Relaxed structures: amorphous Al55Zr24Si16Hf5 oxide

A learned potential made each cell by melting and quenching, and DFT then relaxed it at 0 K.

A cell of the glass, with its volume free (Al20Hf2O64Si6Zr9), relaxed in r2SCAN+rVV10:
101
Lattice="10.5438 0 0 0 10.5438 0 0 0 10.5438" pbc="T T T"
O 8.968 5.886 0.35
O 1.651 8.404 0.343
O 2.855 1.489 0.431
Zr 4.999 1.517 0.382
O 4.623 3.569 0.405
Zr 2.334 3.589 0.518
Al 8.426 7.547 0.538
Al 5.338 8.403 0.513
O 0.412 3.763 0.681
O 4.246 7.069 0.909
Al 2.412 6.799 1.015
O 9.331 8.905 1.052
O 5.05 9.978 1.238
Zr 8.443 0.344 1.307
O 7.202 4.281 1.315
Al 10.302 5.185 1.333
O 6.867 7.731 1.29
O 6.622 1.439 1.515
Zr 5.167 5.254 1.46
O 0.016 0.358 1.57
O 0.691 6.564 1.75
Al 2.616 1.034 2.11
O 3.114 5.103 2.059
Zr 0.527 8.903 2.095
O 8.94 2.014 2.464
O 4.271 1.536 2.617
O 2.372 9.958 2.562
Al 8.124 3.529 2.731
Al 5.758 0.218 2.806
O 1.561 2.26 2.782
O 9.404 4.752 2.784
O 7.375 9.888 2.8
O 2.547 7.467 3.021
Al 10.512 1.406 3.092
O 5.261 3.997 3.143
O 5.95 6.45 3.174
O 9.487 7.78 3.285
Hf 7.434 7.893 3.391
Al 2.749 5.815 3.67
Al 3.121 8.951 3.774
Si 4.828 2.612 3.913
O 0.166 10.299 3.921
O 4.779 9.544 4.008
O 6.032 1.48 4.174
O 1.338 4.889 4.174
Zr 9.972 6.066 4.285
O 7.526 3.722 4.375
Al 1.517 3.126 4.507
O 10.461 2.375 4.614
O 3.31 2.823 4.554
O 7.98 6.308 4.714
Zr 6.142 5.263 4.804
O 3.968 5.986 4.927
O 7.081 8.835 5.183
O 2.106 9.023 5.199
Si 0.683 9.75 5.392
O 5.302 3.398 5.575
Al 5.475 9.441 5.636
O 8.635 0.799 5.898
Zr 7.219 2.314 5.909
O 9.984 8.858 5.903
Al 8.439 9.609 6.037
O 0.089 6.293 6.099
Al 10.118 1.855 6.284
Al 3.55 3.27 6.319
O 0.838 0.481 6.399
O 1.733 2.871 6.379
O 5.823 0.355 6.519
O 8.925 3.251 6.682
Al 4.032 6.383 6.67
O 4.588 8.36 6.672
O 5.855 6.09 6.759
O 3.415 4.758 7.213
O 3.834 1.794 7.296
Si 10.191 6.346 7.644
O 7.795 9.279 7.614
Si 5.323 1.27 7.761
O 6.424 2.441 7.772
O 8.568 6.244 7.751
Zr 1.857 1.462 8.049
O 3.008 6.953 8.043
O 10.482 2.025 8.152
O 0.311 4.919 8.238
Hf 6.839 7.132 8.206
Al 9.647 3.565 8.282
Al 3.77 8.548 8.261
Al 2.221 5.136 8.51
O 0.361 7.426 8.547
O 2.456 9.756 8.526
Si 8.623 9.609 9.005
O 10.204 9.885 8.997
O 2.247 3.257 9.051
O 5.079 0.584 9.174
Al 1.054 8.84 9.244
O 5.286 8.272 9.258
O 8.465 3.691 9.535
O 8.155 8.106 9.519
O 6.593 5.752 9.792
O 7.92 0.188 9.924
O 2.354 5.537 10.231
Si 7.774 4.802 10.4

A cell of the glass, with its volume free (Al20Hf2O64Si6Zr9), relaxed in r2SCAN+rVV10:
101
Lattice="10.7035 0 0 0 10.7035 0 0 0 10.7035" pbc="T T T"
O 9.655 0.686 0.123
Al 1.427 2.839 0.063
O 3.142 2.83 0.217
Zr 8.755 7.08 0.256
O 6.383 9.641 0.316
Al 4.66 3.64 0.417
O 4.304 7.993 0.4
O 1.467 8.92 0.481
O 9.218 8.996 0.696
O 6.864 4.081 0.838
O 4.52 5.382 0.788
Al 3.788 1.064 0.966
Al 6.993 2.309 1.013
O 5.276 2.062 1.147
O 0.136 2.736 1.226
Al 6.231 5.683 1.422
Si 9.776 1.563 1.506
O 10.45 6.91 1.698
O 7.663 6.764 1.928
Zr 0.121 9.053 1.919
O 8.325 1.981 2.034
O 3.97 10.235 2.035
Al 4.168 8.465 2.108
O 2.667 1.529 2.372
O 10.311 0.414 2.566
O 4.148 3.651 3.032
O 5.831 5.779 3.135
O 2.972 7.646 3.106
O 5.561 8.38 3.155
Si 2.943 2.696 3.474
Al 10.518 6.587 3.452
Al 6.896 7.268 3.506
Al 3.224 0.036 3.598
O 1.616 9.985 3.585
O 10.216 8.29 3.805
O 1.693 3.618 3.909
Al 4.768 4.857 4.116
O 7.652 8.83 4.144
Al 0.377 0.329 4.152
O 6.441 0.627 4.405
O 9.703 5.409 4.416
Al 6.017 9.613 4.437
O 1.234 6.339 4.495
Si 2.706 7.072 4.58
O 3.384 1.609 4.676
O 4.236 9.901 4.833
O 7.884 3.698 4.871
O 3.569 5.751 5.023
Al 9.127 8.996 4.994
O 7.322 6.426 5.095
O 0.954 1.502 5.284
Si 8.378 5.156 5.314
O 9.793 10.582 5.279
Zr 6.659 2.22 5.459
O 5.379 3.936 5.474
Zr 1.207 4.49 5.613
O 2.722 7.995 5.923
O 5.968 8.638 6.14
Al 2.467 1.576 6.313
O 10.366 3.453 6.394
O 2.718 3.354 6.643
O 9.042 8.227 6.559
Hf 10.117 1.396 6.709
O 8.109 1.643 6.764
Zr 4.05 9.189 6.765
O 8.598 5.504 6.919
Zr 7.098 7.298 7.144
O 3.511 0.401 7.261
O 5.653 2.277 7.364
Zr 4.697 4.049 7.373
O 0.845 5.537 7.551
O 1.229 1.024 7.7
O 5.721 5.94 7.739
Al 9.591 8.646 8.149
Al 7.107 1.798 8.338
Zr 9.677 4.258 8.293
O 9.796 10.371 8.382
O 6.9 10.675 8.38
O 7.714 3.59 8.484
O 3.335 5.155 8.521
O 4.859 8.336 8.644
O 9.947 2.305 8.662
O 2.183 9.256 8.671
Al 2.558 0.313 8.852
Si 1.78 5.408 8.864
O 8.094 8.103 8.976
O 10.675 7.822 9.242
Al 10.643 0.875 9.372
O 5.356 4.076 9.476
O 1.015 4.243 9.703
Hf 4.618 6.434 9.678
O 2.203 6.771 9.736
Si 1.468 8.25 9.718
Al 7.127 4.61 9.786
O 8.922 5.323 9.895
Zr 7.872 10.302 10.02
O 3.909 0.152 10.079
O 1.493 1.136 10.124
O 7.33 1.656 10.138
Al 4.917 9.383 10.129
O 6.609 6.31 10.357

A cell of the glass, with its volume free (Al20Hf2O62Si6Zr8), relaxed in r2SCAN+rVV10:
98
Lattice="10.4429 0 0 0 10.4429 0 0 0 10.4429" pbc="T T T"
O 4.079 0.875 0.08
O 2.506 7.174 0.248
O 9.521 5.435 0.337
Al 0.957 6.256 0.347
Hf 5.788 10.276 0.257
O 6.761 1.633 0.468
Si 2.705 8.75 0.528
O 5.136 6.095 0.673
Al 2.426 3.445 0.802
Zr 5.843 3.417 0.824
O 9.318 2.359 0.893
O 1.6 4.867 1.337
O 4.204 8.767 1.284
O 7.25 4.617 1.484
Al 9.753 8.122 1.508
O 3.978 3.498 1.62
Si 8.525 5.57 1.643
O 1.679 9.425 1.612
O 8.278 7.171 1.73
Zr 0.112 1.133 1.81
O 1.914 2.058 1.754
Al 4.538 7.034 1.985
O 0.552 7.015 2.068
O 9.315 9.668 2.194
O 6.397 9.937 2.193
Al 1.627 5.862 2.799
O 9.346 4.988 2.924
Zr 3.58 2.037 3.142
O 3.279 6.48 3.078
O 5.583 2.118 3.212
Al 5.023 9.513 3.238
Al 7.857 9.624 3.196
O 5.44 7.764 3.307
Al 1.931 9.65 3.346
O 3.518 10.411 3.322
O 9.927 2.412 3.491
O 0.773 0.413 3.752
Si 9.277 3.789 3.978
O 8.068 0.694 4.104
O 1.649 5.353 4.443
Al 6.802 1.907 4.45
O 1.723 8.416 4.541
O 7.783 8.393 4.452
O 7.778 3.419 4.616
Al 9.769 0.861 4.698
O 2.935 2.63 4.819
Al 3.19 6.318 4.942
O 5.604 9.779 4.894
Al 6.065 7.949 4.991
O 9.885 4.402 5.357
O 9.865 9.594 5.601
O 4.207 4.983 5.674
O 4.346 7.557 5.686
Si 0.634 8.473 5.735
O 10.116 7.137 5.796
Al 0.691 5.557 5.92
O 6.28 1.696 6.136
O 9.638 1.954 6.067
O 6.815 6.723 6.067
Al 8.466 8.258 6.105
Al 3.266 3.58 6.221
O 2.163 6.602 6.473
Al 5.742 0.017 6.602
Hf 8.382 3.603 6.701
Al 5.548 5.661 6.691
O 1.691 4.126 6.993
O 6.371 4.115 7.031
O 7.006 9.223 6.979
O 1.353 8.793 7.18
O 4.055 9.906 7.171
O 4.155 2.636 7.425
Zr 3.363 7.987 7.424
Al 0.093 1.617 7.483
O 9.086 5.247 7.487
O 1.595 0.912 7.867
Si 5.899 2.643 7.898
O 9.048 8.226 7.958
O 9.449 0.41 8.124
O 4.672 6.418 8.111
O 7.656 2.508 8.28
O 5.652 0.947 8.374
O 10.278 3.072 8.444
Zr 3.481 0.938 8.6
Si 1.182 4.02 8.567
Al 7.279 8.689 8.65
Zr 0.294 9.512 8.851
Zr 9.161 6.398 8.995
O 0.882 5.544 9.078
O 7.239 6.885 9.209
O 5.549 3.481 9.359
O 5.51 8.643 9.384
O 2.258 3.258 9.52
O 2.517 9.391 9.457
Al 5.513 6.835 9.614
Zr 8.548 1.375 9.806
O 7.692 9.881 9.902
O 10.339 7.872 10.204
O 10.439 0.3 10.395

A cell of the glass, with its volume free (Al20HfO62Si6Zr9), relaxed in r2SCAN+rVV10:
98
Lattice="10.4996 0 0 0 10.4996 0 0 0 10.4996" pbc="T T T"
O 10.007 7.357 0.066
Al 6.406 5.287 0.214
O 7.574 9.305 0.213
Zr 7.94 2.828 0.371
O 1.572 3.415 0.418
O 4.73 5.764 0.354
O 9.705 1.377 0.652
O 5.737 2.468 0.741
Al 8.429 7.838 0.73
O 2.398 6.602 0.921
Zr 3.061 9.91 1.039
Al 0.875 7.455 1.167
O 4.751 8.362 1.292
O 3.378 1.405 1.424
O 1.19 9.176 1.446
O 7.261 4.441 1.517
Al 4.045 6.749 1.641
Al 2.173 2.642 1.819
Zr 6.302 9.428 1.834
Si 9.855 1.362 2.321
Al 4.931 2.348 2.299
O 8.031 8.228 2.395
O 8.594 2.446 2.492
O 0.846 1.863 2.611
O 5.567 0.694 2.726
O 3.51 3.555 2.702
O 0.505 6.927 2.768
O 3.205 9.502 2.965
O 9.7 10.419 3.051
Al 7.777 3.954 3.176
O 4.424 6.623 3.286
O 1.369 4.494 3.403
O 9.173 5.119 3.364
O 6.023 3.237 3.476
Si 0.182 5.595 3.607
Zr 1.223 9.403 3.655
O 6.159 8.994 3.828
Si 2.786 4.089 4.136
Zr 8.498 9.063 4.422
Al 5.784 0.282 4.453
Zr 4.443 8.08 4.632
O 7.531 0.385 4.715
O 1.456 0.382 4.849
O 10.38 8.409 4.82
O 2.786 2.659 4.888
O 2.425 8.12 4.916
O 7.697 4.127 5.025
Al 6.148 3.288 5.234
O 3.232 5.184 5.213
O 0.181 5.856 5.24
O 4.63 10.008 5.548
O 7.795 7.488 5.608
Si 1.765 1.699 5.708
O 5.664 1.684 5.697
Hf 8.676 5.658 5.889
O 0.432 2.517 6.033
O 5.224 7.048 6.232
Zr 1.254 7.352 6.302
O 9.047 9.928 6.311
Al 7.813 0.684 6.448
O 5.451 4.243 6.498
Al 4.198 5.596 6.655
Al 4.886 0.653 6.991
O 2.584 1.221 7.031
O 8.267 2.18 7.118
Al 9.807 2.889 7.261
Al 6.747 7.562 7.293
O 9.552 4.61 7.435
O 2.797 6.667 7.423
O 1.074 9.144 7.431
O 10.034 7.174 7.468
O 7.51 5.968 7.598
Al 9.729 9.013 7.645
O 6.6 10.455 7.596
O 3.943 9.923 7.98
Al 2.217 10.331 8.043
Al 5.515 3.723 8.192
O 8.091 8.412 8.287
O 4.993 2.028 8.355
O 4.19 4.885 8.411
O 5.603 7.903 8.676
O 0.202 2.525 8.846
Zr 9.082 6.057 8.936
O 9.542 10.334 8.89
Si 4.562 8.977 9.142
Al 7.734 10.045 9.079
O 1.113 5.253 9.187
O 6.741 4.056 9.447
Zr 3.007 6.147 9.424
O 1.764 0.275 9.707
Al 0.129 0.896 9.728
O 3.204 8.312 9.748
O 7.323 1.197 9.81
Si 0.532 3.868 9.819
Al 5.561 1.394 9.879
O 9.478 4.253 10.241
O 4.974 10.237 10.232
O 7.599 6.524 10.398

A cell of the glass, with its volume free (Al20Hf2O62Si5Zr9), relaxed in r2SCAN+rVV10:
98
Lattice="10.5694 0 0 0 10.5694 0 0 0 10.5694" pbc="T T T"
Zr 4.217 2.294 0.019
O 9.223 2.249 0.112
O 3.268 9.236 0.057
Zr 0.746 2.961 0.245
O 2.624 3.844 0.192
O 7.057 6.644 0.267
O 1.992 1.328 0.387
Si 7.223 8.231 0.423
Al 2.58 7.745 0.547
O 3.772 6.439 0.599
O 9.774 6.682 0.769
Zr 8.436 5.322 0.929
Al 7.492 2.048 1.084
O 8.152 0.387 1.285
O 10.445 4.297 1.623
O 4 1.532 1.837
O 7.421 8.575 2.031
O 0.505 1.905 2.232
O 8.103 3.363 2.193
O 2.033 7.573 2.181
Al 2.192 1.173 2.296
Zr 4.042 5.469 2.413
O 6.457 1.538 2.544
Al 7.128 10.276 2.613
O 8.05 6.019 2.831
O 10.343 8.918 2.769
O 2.145 10.111 2.769
Al 9.701 2.808 2.949
O 5.673 4.37 2.896
Al 0.662 5.076 3.032
O 2.381 4.833 3.116
Si 1.362 8.764 3.079
Al 4.851 1.109 3.386
O 5.497 9.949 3.39
O 4.986 6.825 3.482
Zr 8.891 7.787 3.611
Al 6.834 3.017 3.724
Al 6.585 5.844 3.827
O 0.036 6.474 3.838
O 3.069 1.702 3.957
O 8.218 9.974 4.007
O 10.506 3.827 4.121
O 8.544 2.001 4.206
Al 5.488 8.38 4.293
O 7.016 7.477 4.635
O 1.606 8.398 4.679
O 5.665 2.015 4.797
O 7.039 4.459 4.929
Si 8.612 0.584 5.057
Al 0.705 6.984 5.443
Si 2.993 2.18 5.498
O 4.449 8.708 5.593
O 9.984 0.314 5.811
Al 0.254 3.659 5.796
O 9.64 7.694 5.78
O 3.643 3.627 5.856
O 1.452 2.316 6.036
O 7.423 0.524 6.203
O 3.704 0.949 6.322
O 0.665 5.269 6.289
Hf 2.759 9.059 6.427
Al 7.127 4.675 6.656
Zr 5.59 1.496 6.848
O 9.812 2.739 6.872
O 1.743 7.354 6.911
Al 0.352 1.172 7.029
O 8.382 5.754 7.05
Si 8.844 7.286 7.163
Al 4.171 4.321 7.341
O 1.478 10.41 7.375
O 7.803 8.426 7.524
O 7.201 3.061 7.564
O 5.704 5.111 7.581
Al 7.522 10.086 7.686
O 5.852 10.435 8.036
O 4.738 2.873 8.246
Zr 1.059 5.889 8.246
O 3.497 9.07 8.246
O 3.024 5.177 8.37
O 9.961 7.209 8.407
O 8.498 0.638 8.659
Hf 9.011 2.872 8.692
O 0.343 1.461 8.958
Al 6.233 3.775 9.112
O 0.098 4.181 9.159
O 3.97 0.737 9.427
Al 4.752 9.661 9.367
Zr 2.096 10.428 9.363
O 7.876 4.284 9.702
O 1.44 7.001 9.937
Al 3.57 5.161 10.033
Al 10.249 7.794 10.104
O 0.478 9.419 10.213
Zr 9.456 0.128 10.34
O 6.32 2.221 10.348
O 5.047 4.328 10.332
O 8.63 8.777 10.253
O 6.033 9.102 10.385

A cell of the glass, with its volume free (Al20Hf2O62Si6Zr8), relaxed in r2SCAN+rVV10:
98
Lattice="10.4089 0 0 0 10.4089 0 0 0 10.4089" pbc="T T T"
O 9.863 1.608 0.086
Al 0.508 8.477 0.066
Al 3.726 0.395 0.383
O 2.293 5.356 0.443
O 8.997 4.626 0.465
Al 3.302 3.659 0.639
O 6.597 2.554 0.829
O 5.15 4.783 0.82
O 7.015 6.839 0.849
O 3.177 1.857 1.179
Zr 8.095 8.613 1.176
O 7.844 0.471 1.394
O 1.564 8.005 1.437
O 10.006 9.384 1.549
O 4.354 9.611 1.507
Al 9.999 0.76 1.661
Al 5.671 6.142 1.758
Al 2.345 6.46 1.791
O 4.058 6.984 1.835
O 0.629 3.266 2.02
O 1.283 0.537 2.309
Al 7.564 1.918 2.521
O 3.265 3.838 2.451
Al 2.108 2.214 2.611
Si 4.213 8.485 2.603
Al 1.184 9.155 2.837
O 9.384 1.682 3.093
O 7.889 3.586 3.094
O 7.946 8.389 3.103
O 1.585 5.829 3.182
Al 9.698 3.572 3.281
O 5.818 5.227 3.315
O 5.502 7.954 3.448
O 2.872 8.599 3.513
O 9.412 5.384 3.649
Al 4.423 4.186 3.693
O 6.681 1.126 3.782
O 0.127 7.844 3.896
Al 7.447 4.955 4.14
Si 0.348 6.227 4.087
Si 6.911 8.093 4.279
O 4.329 0.024 4.393
O 1.951 2.167 4.434
O 4.611 2.613 4.518
Si 5.382 1.183 4.705
O 1.222 9.931 4.715
O 7.429 6.663 4.957
O 9.154 10.12 5.014
O 10.052 3.404 5.127
O 3.469 4.693 5.099
Al 2.989 9.562 5.126
Zr 0.04 1.336 5.206
Al 10.3 8.851 5.322
O 6.742 9.112 5.45
Al 3.051 2.958 5.634
O 0.711 5.944 5.66
O 7 4.308 5.78
Al 7.643 0.133 5.923
O 6.025 1.092 6.245
O 2.864 8.092 6.193
O 8.562 1.669 6.375
Zr 3.505 6.251 6.392
O 3.033 0.063 6.688
Al 7.074 6.099 6.662
O 5.351 6.33 6.693
O 1.803 3.474 6.905
Hf 0.102 4.475 6.853
O 0.176 8.373 6.916
O 0.531 0.758 7.105
O 4.029 2.554 7.144
Zr 7.626 3.174 7.406
O 8.532 5.218 7.425
O 8.137 9.813 7.533
Zr 1.64 9.355 7.833
Zr 4.541 0.59 7.916
O 5.53 9.255 7.899
O 7.392 7.293 8.143
O 3.009 5.376 8.163
O 9.615 3.026 8.252
Al 3.088 3.52 8.292
Si 7.028 8.883 8.311
Zr 9.449 0.846 8.473
O 7.442 1.636 8.818
O 0.242 5.339 8.883
O 6.873 4.361 9.145
O 2.944 10.385 9.249
Al 1.83 6.033 9.292
O 1.698 7.747 9.252
O 0.182 9.806 9.336
Hf 8.502 5.917 9.506
O 4.455 3.294 9.579
O 2.014 3.222 9.663
O 5.191 0.76 9.896
O 7.277 9.458 9.852
Al 6.862 0.906 10.343
Si 5.895 3.709 10.283
Zr 0.123 3.508 10.362
O 9.42 7.49 10.368
